Crystal record: ScRh4In3 (R-3m)

This crystal was modelled from ScRh4Ga3 (R-3m; itself a constructed crystal) by replacing Ga by In.

How was it computed?
r2SCAN: meta-GGA DFT, gave the structure
HSE06: hybrid DFT, relaxed for itself
PBEsol: plane-wave DFT, relaxed for itself

Computing times, on virtual CPUs of a shared AMD EPYC server
Method | k-points | One run
r2SCAN | 10×10×10 | 2 min on 1 CPU
PBEsol | 10×10×10 | 80 s on 1 CPU
r2SCAN+SOC | 10×10×10 | 3.1 min on 4 CPUs
HSE06 | 8×8×8 | 1.9 min on 12 CPUs
HISS | 8×8×8 | 78 s on 12 CPUs
One run is the wall time to compute the 8-atom cell from scratch, at fixed geometry with those k-points, plus any analysis of its bands, orbitals and charges, which differs between methods.

HSE06 tends to make a metal's bands too wide and its moments too large, so a GGA is often nearer to measurement. The density of states is a broadened average over interpolated bands, and can be 20% or more from the value at the Fermi level itself.

Where are the atoms?
data_ScRh4In3
_symmetry_space_group_name_H-M 'R-3m'
_symmetry_Int_Tables_number 166
_cell_length_a 4.534
_cell_length_b 4.534
_cell_length_c 22.104
_cell_angle_alpha 90
_cell_angle_beta 90
_cell_angle_gamma 120
loop_
_atom_site_label
_atom_site_fract_x
_atom_site_fract_y
_atom_site_fract_z
Sc1 0 0 0
In1 0 0 0.5
In2 0 0 0.2519
Rh1 0 0 0.1253
Rh2 0 0 0.3762

What does the calculation predict?
Property | Method and value
Formation energy (eV/atom) | r2SCAN gives −0.732, HSE06 gives −0.889, PBEsol gives −0.644
Volume per atom (Å³) | r2SCAN gives 16.40, HSE06 gives 16.30, PBEsol gives 16.13
Bulk modulus (GPa) | r2SCAN gives 168, HSE06 gives 169, PBEsol gives 172
Density of states at E_F (states/eV per atom) | r2SCAN gives 0.48, HSE06 gives 0.29, PBEsol gives 0.52
Shear modulus (GPa) | r2SCAN gives 60, HSE06 gives 74, PBEsol gives 56
Debye temperature from elasticity (K) | r2SCAN gives 320, HSE06 gives 353, PBEsol gives 310

It has no band gap in r2SCAN, and the states at the Fermi level are mainly Rh d. It has none in HSE06 or HISS either.

What is known of its stability?
At 0 K, PBEsol finds no imaginary vibration at the zone centre.